Relaxed structures: R-3m LiCoO2(10-14) on Fm-3m HoN(100)

4 cells of LiCoO2(10-14) on 5 of HoN(100), with [04-4-1] along [01-3]; the film is strained by −3.4% and −4.0% in the plane and +3.2% along its normal. The learned potential PET-MAD placed the film on the substrate, for up to three pairs of terminations. DFT then relaxed up to 6 Å on each side of the interface, with the rest of the substrate held and the rest of the film rigid, and the same atoms of each slab alone.

The interface (36 Co, 50 Ho, 36 Li, 50 N and 72 O atoms), relaxed in r2SCAN+rVV10:
244
Lattice="3.4255 6.8509 0 -6.8509 3.4255 0 0 0 56" pbc="T T F"
Ho -1.713 1.711 7.576
N -3.43 3.423 7.618
N -0.004 3.423 7.618
Ho -5.138 5.136 7.576
Ho -1.713 5.136 7.576
Ho 1.713 5.136 7.576
N -3.43 6.848 7.618
N -0.004 6.848 7.618
N 3.421 6.848 7.618
Ho -1.713 8.562 7.576
N -1.717 1.713 9.952
Ho -6.849 3.425 9.971
Ho -3.423 3.425 9.971
Ho 0.002 3.425 9.971
N -5.142 5.138 9.952
N -1.717 5.138 9.952
N 1.709 5.138 9.952
Ho -3.423 6.851 9.971
Ho 0.002 6.851 9.971
N -1.717 8.563 9.952
N 0 0 12.44
Ho -1.713 1.713 12.44
N -3.425 3.425 12.44
N 0 3.425 12.44
Ho -5.138 5.138 12.44
Ho -1.713 5.138 12.44
Ho 1.713 5.138 12.44
N -3.425 6.851 12.44
N 0 6.851 12.44
Ho -1.713 8.564 12.44
Ho 0 0 14.862
N -1.713 1.713 14.862
Ho -3.425 3.425 14.862
Ho 0 3.425 14.862
N -5.138 5.138 14.862
N -1.713 5.138 14.862
N 1.713 5.138 14.862
Ho -3.425 6.851 14.862
Ho 0 6.851 14.862
N -1.713 8.564 14.862
N 0 0 17.284
Ho -1.713 1.713 17.284
N -3.425 3.425 17.284
N 0 3.425 17.284
Ho -5.138 5.138 17.284
Ho -1.713 5.138 17.284
Ho 1.713 5.138 17.284
N -3.425 6.851 17.284
N 0 6.851 17.284
Ho -1.713 8.564 17.284
Ho 0 0 19.706
N -1.713 1.713 19.706
Ho -3.425 3.425 19.706
Ho 0 3.425 19.706
N -5.138 5.138 19.706
N -1.713 5.138 19.706
N 1.713 5.138 19.706
Ho -3.425 6.851 19.706
Ho 0 6.851 19.706
N -1.713 8.564 19.706
N 0 0 22.128
Ho -1.713 1.713 22.128
N -3.425 3.425 22.128
N 0 3.425 22.128
Ho -5.138 5.138 22.128
Ho -1.713 5.138 22.128
Ho 1.713 5.138 22.128
N -3.425 6.851 22.128
N 0 6.851 22.128
Ho -1.713 8.564 22.128
Ho 0 0 24.55
N -1.713 1.713 24.55
Ho -3.425 3.425 24.55
Ho 0 3.425 24.55
N -5.138 5.138 24.55
N -1.713 5.138 24.55
N 1.713 5.138 24.55
Ho -3.425 6.851 24.55
Ho 0 6.851 24.55
N -1.713 8.564 24.55
N -0.017 0.019 26.946
N -3.415 3.418 26.944
Ho -5.153 5.151 26.946
Ho -1.699 8.555 26.94
Ho -1.713 1.712 26.987
N -0.016 3.458 27
Ho -1.704 5.109 26.983
Ho 1.707 5.174 26.99
N 0.02 6.823 27.006
N -3.427 6.862 27.001
N -5.15 5.205 29.2
N -1.644 8.528 29.179
Ho -3.498 3.394 29.323
Ho -6.762 3.457 29.349
Ho -3.398 6.848 29.288
N -1.746 1.736 29.385
Ho -0.025 3.406 29.432
N -1.836 5.035 29.361
N 1.81 5.28 29.45
Ho 0.012 6.885 29.442
O -0.171 0.794 31.512
Co -1.764 1.794 31.489
O -0.862 3.471 31.582
Co 2.347 5.96 31.637
O -3.394 2.785 31.713
Co -2.466 4.5 31.656
O 0.73 6.966 31.744
O -2.824 8.634 31.722
O -1.795 6.209 31.814
Li -1.063 7.96 31.857
Li 0.832 2.487 31.962
Li -5.258 3.52 31.952
O 1.647 4.277 32.002
O -4.203 5.248 31.971
Li -0.12 5.198 32.01
Co -3.448 6.973 31.995
O -1.818 1.784 33.525
O -2.618 4.353 33.636
O 2.425 6.084 33.611
Co -3.437 2.689 33.72
Li -0.889 3.476 33.716
Co 0.789 6.966 33.728
Li -0.094 0.926 33.757
Li -1.736 6.107 33.838
O -3.54 6.926 33.816
Li -2.651 8.702 33.844
O -5.113 3.55 33.933
Co 1.663 4.374 33.868
Co -4.273 5.223 33.856
O -0.858 7.861 33.911
O 0.887 2.655 33.987
O 0.006 5.249 33.956
O -3.476 2.663 35.664
O 0.794 6.958 35.666
Li -1.722 1.827 35.834
O 1.642 4.382 35.786
O -4.341 5.219 35.782
Co -0.863 7.83 35.833
Co 0.848 2.673 35.882
Co -5.142 3.531 35.855
Li -2.569 4.387 35.856
Co -0.014 5.258 35.862
Li 2.542 6.111 35.884
Li -3.446 6.959 35.93
O 0.045 0.977 35.997
O -0.81 3.556 36.001
O -1.67 6.134 35.99
O -2.528 8.693 35.988
O 0.818 2.675 37.779
O -5.177 3.531 37.779
O -0.038 5.244 37.779
O -0.895 7.813 37.779
Co 0.014 0.976 37.909
Li -3.413 2.691 37.91
Co -0.843 3.546 37.909
Li 1.726 4.403 37.91
Li -4.269 5.26 37.91
Co -1.699 6.115 37.909
Li 0.869 6.972 37.91
Co -2.555 8.684 37.909
O -1.647 1.847 38.039
O -2.503 4.417 38.039
O 2.635 6.129 38.039
O -3.36 6.986 38.039
O -0.023 0.967 39.83
O -0.879 3.536 39.83
O -1.735 6.105 39.83
O -2.592 8.675 39.83
Co -1.683 1.838 39.961
Li 0.885 2.696 39.962
Li -5.109 3.552 39.962
Co -2.54 4.407 39.961
Li 0.029 5.265 39.962
Co 2.599 6.12 39.961
Co -3.396 6.976 39.961
Li -0.828 7.834 39.962
O -3.344 2.709 40.091
O 1.795 4.422 40.091
O -4.2 5.278 40.091
O 0.938 6.991 40.091
O -1.719 1.829 41.882
O -2.576 4.398 41.882
O 2.562 6.111 41.882
O -3.432 6.967 41.882
Li 0.045 0.988 42.013
Co -3.38 2.7 42.012
Li -0.812 3.557 42.013
Co 1.758 4.412 42.012
Co -4.237 5.269 42.012
Li -1.668 6.127 42.013
Co 0.902 6.981 42.012
Li -2.524 8.696 42.013
O 0.954 2.714 42.142
O -5.041 3.571 42.142
O 0.098 5.283 42.142
O -0.759 7.852 42.142
O -3.416 2.691 43.933
O 1.722 4.403 43.933
O -4.273 5.26 43.933
O 0.866 6.972 43.933
Li -1.652 1.85 44.065
Co 0.918 2.705 44.064
Co -5.077 3.561 44.064
Li -2.509 4.419 44.065
Co 0.061 5.274 44.064
Li 2.63 6.132 44.065
Li -3.365 6.988 44.065
Co -0.795 7.843 44.064
O 0.114 1.007 44.194
O -0.743 3.576 44.194
O -1.599 6.145 44.194
O -2.456 8.714 44.194
O 0.894 2.697 45.972
O -5.1 3.553 45.972
O 0.038 5.266 45.972
O -0.818 7.835 45.972
Co 0.101 1.005 46.131
Co -0.755 3.574 46.131
Co -1.612 6.143 46.131
Co -2.468 8.712 46.131
Li -3.37 2.704 46.213
Li 1.768 4.417 46.213
Li -4.227 5.273 46.213
Li 0.911 6.986 46.213
O -1.547 1.882 46.301
O -2.403 4.452 46.301
O 2.735 6.164 46.301
O -3.26 7.021 46.301
O 0.08 0.998 48.067
Co -1.607 1.864 48.135
O -0.776 3.567 48.067
Co -2.464 4.433 48.135
O -1.633 6.136 48.067
Co 2.675 6.146 48.135
Co -3.32 7.002 48.135
O -2.489 8.705 48.067
Li 1.021 2.74 48.315
O -3.21 2.756 48.296
Li -4.973 3.597 48.315
O 1.929 4.469 48.296
O -4.066 5.325 48.296
Li 0.165 5.309 48.315
O 1.072 7.038 48.296
Li -0.692 7.879 48.315

The strained slab of R-3m LiCoO2(10-14) alone (36 Co, 36 Li and 72 O atoms), relaxed in r2SCAN+rVV10:
144
Lattice="3.4255 6.8509 0 -6.8509 3.4255 0 0 0 30.24" pbc="T T F"
O -0.137 0.962 6.796
Li 0.771 2.692 6.819
Li -5.224 3.549 6.818
O -0.994 3.531 6.796
Li -0.086 5.261 6.818
O -1.85 6.101 6.796
Li -0.942 7.831 6.818
O -2.707 8.67 6.796
Co -1.734 1.857 6.951
O -3.424 2.721 7.03
Co -2.591 4.426 6.951
O 1.714 4.434 7.03
O -4.281 5.29 7.03
Co 2.548 6.139 6.951
Co -3.447 6.996 6.951
O 0.858 7.003 7.03
O -1.809 1.833 8.793
O -2.665 4.402 8.794
O 2.473 6.114 8.793
O -3.522 6.971 8.793
Li 0.002 1.009 8.869
Li -0.854 3.578 8.869
Li -1.711 6.147 8.869
Li -2.567 8.716 8.869
Co -3.456 2.711 8.952
Co 1.682 4.423 8.952
Co -4.312 5.28 8.952
Co 0.826 6.993 8.952
O 0.886 2.731 9.107
O -5.108 3.587 9.107
O 0.03 5.3 9.107
O -0.826 7.869 9.107
O -3.472 2.706 10.878
O 1.667 4.418 10.878
O -4.328 5.275 10.878
O 0.81 6.987 10.878
Co 0.86 2.722 11.017
Co -5.134 3.579 11.017
Co 0.004 5.292 11.017
Co -0.853 7.861 11.017
Li -1.71 1.865 11.055
Li -2.566 4.435 11.052
Li 2.572 6.147 11.053
Li -3.422 7.004 11.055
O 0.058 1.027 11.154
O -0.799 3.596 11.154
O -1.655 6.165 11.154
O -2.511 8.735 11.154
O 0.836 2.716 12.94
O -5.159 3.572 12.94
O -0.021 5.285 12.94
O -0.877 7.854 12.94
Co 0.031 1.018 13.071
Li -3.395 2.732 13.071
Co -0.825 3.587 13.071
Li 1.743 4.445 13.071
Li -4.251 5.301 13.071
Co -1.682 6.156 13.071
Li 0.887 7.014 13.071
Co -2.538 8.725 13.071
O -1.629 1.889 13.201
O -2.486 4.458 13.201
O 2.653 6.171 13.201
O -3.342 7.027 13.201
O -0.005 1.009 14.992
O -0.861 3.578 14.992
O -1.718 6.147 14.992
O -2.574 8.716 14.992
Co -1.666 1.879 15.122
Li 0.903 2.737 15.123
Li -5.092 3.594 15.123
Co -2.522 4.449 15.122
Li 0.046 5.306 15.123
Co 2.616 6.161 15.122
Co -3.378 7.018 15.122
Li -0.81 7.875 15.123
O -3.326 2.75 15.252
O 1.812 4.463 15.252
O -4.183 5.319 15.252
O 0.956 7.032 15.252
O -1.702 1.87 17.043
O -2.558 4.439 17.043
O 2.58 6.152 17.043
O -3.415 7.009 17.043
Li 0.062 1.03 17.174
Co -3.363 2.741 17.174
Li -0.794 3.599 17.174
Co 1.776 4.454 17.174
Co -4.219 5.31 17.174
Li -1.651 6.168 17.174
Co 0.919 7.023 17.174
Li -2.507 8.737 17.174
O 0.972 2.756 17.304
O -5.023 3.612 17.304
O 0.115 5.325 17.304
O -0.741 7.894 17.304
O -3.399 2.732 19.095
O 1.74 4.445 19.095
O -4.255 5.301 19.095
O 0.883 7.014 19.095
Li -1.635 1.891 19.226
Co 0.935 2.746 19.225
Co -5.059 3.603 19.225
Li -2.491 4.46 19.226
Co 0.079 5.316 19.225
Li 2.647 6.173 19.226
Li -3.347 7.03 19.226
Co -0.778 7.885 19.225
O 0.131 1.048 19.355
O -0.725 3.617 19.355
O -1.582 6.186 19.355
O -2.438 8.755 19.355
O 0.912 2.738 21.134
O -5.082 3.595 21.134
O 0.056 5.307 21.134
O -0.801 7.876 21.134
Co 0.119 1.046 21.292
Co -0.738 3.615 21.292
Co -1.594 6.184 21.292
Co -2.45 8.753 21.292
Li -3.353 2.746 21.375
Li 1.785 4.458 21.375
Li -4.209 5.315 21.375
Li 0.929 7.027 21.375
O -1.529 1.924 21.463
O -2.386 4.493 21.463
O 2.753 6.206 21.463
O -3.242 7.062 21.463
O 0.098 1.039 23.228
O -0.759 3.609 23.228
O -1.615 6.178 23.228
O -2.471 8.747 23.228
Co -1.59 1.905 23.297
Co -2.446 4.474 23.297
Co 2.692 6.187 23.297
Co -3.302 7.044 23.297
O -3.192 2.798 23.457
Li 1.039 2.782 23.476
Li -4.956 3.638 23.476
O 1.946 4.511 23.457
O -4.048 5.367 23.457
Li 0.182 5.351 23.476
O 1.09 7.08 23.457
Li -0.674 7.92 23.476
